Relaxed surfaces of Sm6WO12 (R-3)

Miller indices refer to the conventional cell with roughly a = 10.0 Å, c = 9.6 Å. A slab's termination, or an adsorbate's site, needn't be the most stable one. Unless it was free, the lattice is the bulk crystal's, which may come from another functional.

A (0001) slab (36 O, 18 Sm and 3 W atoms), relaxed in RPBE:
57
Lattice="10.142 0 0 5.071 8.7832 0 0 0 24.0824" pbc="T T F"
O 1.635 0.357 7.906
O 9.015 1.237 7.906
O 4.563 7.189 7.906
O 11.403 4.248 8.151
O 8.12 5.567 8.151
O 10.903 7.751 8.151
Sm 9.266 3.68 8.648
Sm 12.464 6.184 8.648
Sm 8.696 7.702 8.648
W 0 0 8.768
Sm 6.69 0.947 9.08
Sm 2.546 2.516 9.08
Sm 5.977 5.32 9.08
O 4.291 1.037 9.373
O 7.098 3.197 9.373
O 3.824 4.549 9.373
O 10.653 1.616 9.992
O 6.215 7.532 9.992
O 13.558 8.418 9.992
O 9.5 4.347 10.958
O 11.769 6.054 10.958
O 9.157 7.166 10.958
O 6.403 1.217 11.345
O 2.924 2.63 11.345
O 5.886 4.936 11.345
Sm 4.224 0.739 11.793
Sm 7.39 3.288 11.793
Sm 3.599 4.756 11.793
W 10.142 5.855 12.041
Sm 10.989 2.189 12.289
Sm 6.543 6.955 12.289
Sm 12.894 8.423 12.289
O 2.147 0.298 12.738
O 8.81 1.71 12.738
O 4.256 6.775 12.738
O 11.127 4.545 13.124
O 8.515 5.657 13.124
O 10.784 7.364 13.124
O 4.56 1.312 14.09
O 6.726 3.293 14.09
O 3.927 4.179 14.09
O 10.922 1.89 14.709
O 6.318 7.162 14.709
O 13.186 8.514 14.709
Sm 2.525 0.412 15.002
Sm 8.523 1.981 15.002
Sm 4.165 6.391 15.002
W 5.071 2.928 15.315
Sm 11.588 4.009 15.434
Sm 7.82 5.527 15.434
Sm 11.018 8.031 15.434
O 9.381 3.96 15.932
O 12.164 6.144 15.932
O 8.881 7.462 15.932
O 6.198 1.691 16.176
O 3.436 2.571 16.176
O 5.579 4.522 16.176

A (0001) slab with OH added as an adsorbate (1 H, 37 O, 18 Sm and 3 W atoms, net moment 1 μB), relaxed in RPBE with the first 29 atoms held:
59
Lattice="10.142 0 0 5.071 8.7832 0 0 0 24.0824" pbc="T T F"
O 1.635 0.357 6.656
O 9.015 1.237 6.656
O 4.563 7.189 6.656
O 11.403 4.248 6.901
O 8.12 5.567 6.901
O 10.903 7.751 6.901
Sm 9.266 3.68 7.398
Sm 12.464 6.184 7.398
Sm 8.696 7.702 7.398
W 0 0 7.518
Sm 6.69 0.947 7.83
Sm 2.546 2.516 7.83
Sm 5.977 5.32 7.83
O 4.291 1.037 8.123
O 7.098 3.197 8.123
O 3.824 4.549 8.123
O 10.653 1.616 8.742
O 6.215 7.532 8.742
O 13.558 8.418 8.742
O 9.5 4.347 9.708
O 11.769 6.054 9.708
O 9.157 7.166 9.708
O 6.403 1.217 10.095
O 2.924 2.63 10.095
O 5.886 4.936 10.095
Sm 4.224 0.739 10.543
Sm 7.39 3.288 10.543
Sm 3.599 4.756 10.543
W 10.142 5.855 10.791
Sm 10.981 2.228 11.005
Sm 6.582 6.943 11.004
Sm 12.863 8.395 11.004
O 2.112 0.3 11.525
O 8.827 1.677 11.521
O 4.274 6.805 11.519
O 11.194 4.597 11.841
O 8.527 5.575 11.841
O 10.705 7.399 11.84
O 4.558 1.299 12.89
O 6.763 3.299 12.896
O 3.911 4.204 12.894
O 11.014 2.054 13.332
O 6.409 7 13.328
O 13.001 8.511 13.334
Sm 2.274 0.3 13.844
Sm 8.727 1.829 13.837
Sm 4.198 6.641 13.835
W 5.07 2.927 14.107
Sm 11.783 4.07 14.122
Sm 7.775 5.328 14.122
Sm 10.862 8.177 14.12
O 12.15 6.252 14.644
O 9.478 3.915 14.652
O 8.795 7.407 14.65
O 6.161 1.67 14.982
O 3.436 2.618 14.981
O 5.618 4.505 14.974
O 5.079 8.781 15.118
H 5.079 8.777 16.087

A (0001) slab with OH added as an adsorbate (1 H, 37 O, 18 Sm and 3 W atoms, net moment 1 μB), relaxed in RPBE with the first 29 atoms held:
59
Lattice="10.142 0 0 5.071 8.7832 0 0 0 24.0824" pbc="T T F"
O 1.635 0.357 6.656
O 9.015 1.237 6.656
O 4.563 7.189 6.656
O 11.403 4.248 6.901
O 8.12 5.567 6.901
O 10.903 7.751 6.901
Sm 9.266 3.68 7.398
Sm 12.464 6.184 7.398
Sm 8.696 7.702 7.398
W 0 0 7.518
Sm 6.69 0.947 7.83
Sm 2.546 2.516 7.83
Sm 5.977 5.32 7.83
O 4.291 1.037 8.123
O 7.098 3.197 8.123
O 3.824 4.549 8.123
O 10.653 1.616 8.742
O 6.215 7.532 8.742
O 13.558 8.418 8.742
O 9.5 4.347 9.708
O 11.769 6.054 9.708
O 9.157 7.166 9.708
O 6.403 1.217 10.095
O 2.924 2.63 10.095
O 5.886 4.936 10.095
Sm 4.224 0.739 10.543
Sm 7.39 3.288 10.543
Sm 3.599 4.756 10.543
W 10.142 5.855 10.791
Sm 10.946 2.182 11.027
Sm 6.569 6.962 11.025
Sm 12.82 8.364 11.028
O 2.148 0.322 11.541
O 8.806 1.658 11.541
O 4.317 6.809 11.51
O 11.138 4.507 11.843
O 8.463 5.595 11.849
O 10.691 7.309 11.844
O 4.528 1.512 12.756
O 6.682 3.265 12.84
O 3.813 4.328 12.9
O 12.945 8.405 13.289
O 6.438 7.166 13.489
O 10.93 1.852 13.556
Sm 2.684 0.45 13.799
Sm 4.22 6.484 13.816
Sm 8.559 1.796 13.893
W 5.127 2.969 14.039
Sm 11.813 4.011 14.098
Sm 7.92 5.547 14.133
O 9.449 3.91 14.572
O 9.043 7.492 14.692
Sm 11.319 8.021 14.753
O 3.442 2.578 14.903
O 5.624 4.597 14.869
O 12.3 6.04 14.888
O 6.128 1.76 15.003
O 8.489 0.125 15.703
H 8.657 0.351 16.631

A (0001) slab with OH added as an adsorbate (1 H, 37 O, 18 Sm and 3 W atoms, net moment 1 μB), relaxed in RPBE with the first 29 atoms held:
59
Lattice="10.142 0 0 5.071 8.7832 0 0 0 24.0824" pbc="T T F"
O 1.635 0.357 6.656
O 9.015 1.237 6.656
O 4.563 7.189 6.656
O 11.403 4.248 6.901
O 8.12 5.567 6.901
O 10.903 7.751 6.901
Sm 9.266 3.68 7.398
Sm 12.464 6.184 7.398
Sm 8.696 7.702 7.398
W 0 0 7.518
Sm 6.69 0.947 7.83
Sm 2.546 2.516 7.83
Sm 5.977 5.32 7.83
O 4.291 1.037 8.123
O 7.098 3.197 8.123
O 3.824 4.549 8.123
O 10.653 1.616 8.742
O 6.215 7.532 8.742
O 13.558 8.418 8.742
O 9.5 4.347 9.708
O 11.769 6.054 9.708
O 9.157 7.166 9.708
O 6.403 1.217 10.095
O 2.924 2.63 10.095
O 5.886 4.936 10.095
Sm 4.224 0.739 10.543
Sm 7.39 3.288 10.543
Sm 3.599 4.756 10.543
W 10.142 5.855 10.791
Sm 10.967 2.174 11.014
Sm 6.561 6.961 11.027
Sm 12.821 8.381 11.112
O 2.154 0.312 11.516
O 8.798 1.666 11.533
O 4.279 6.806 11.513
O 11.129 4.492 11.845
O 10.746 7.311 11.834
O 8.48 5.626 11.855
O 4.54 1.508 12.75
O 6.733 3.301 12.819
O 3.834 4.266 12.868
O 10.925 1.831 13.537
O 6.402 7.177 13.477
O 13.096 8.464 13.567
Sm 2.645 0.416 13.773
Sm 8.488 1.942 13.777
Sm 4.226 6.397 13.792
W 5.095 2.942 14.033
Sm 11.732 3.969 14.099
Sm 7.891 5.541 14.147
O 9.432 3.939 14.593
O 8.988 7.484 14.698
O 5.609 4.58 14.848
O 12.302 5.98 14.844
O 6.209 1.771 14.932
O 3.465 2.552 14.92
Sm 11.228 7.968 14.911
O 12.062 8.228 16.946
H 11.822 8.312 17.878
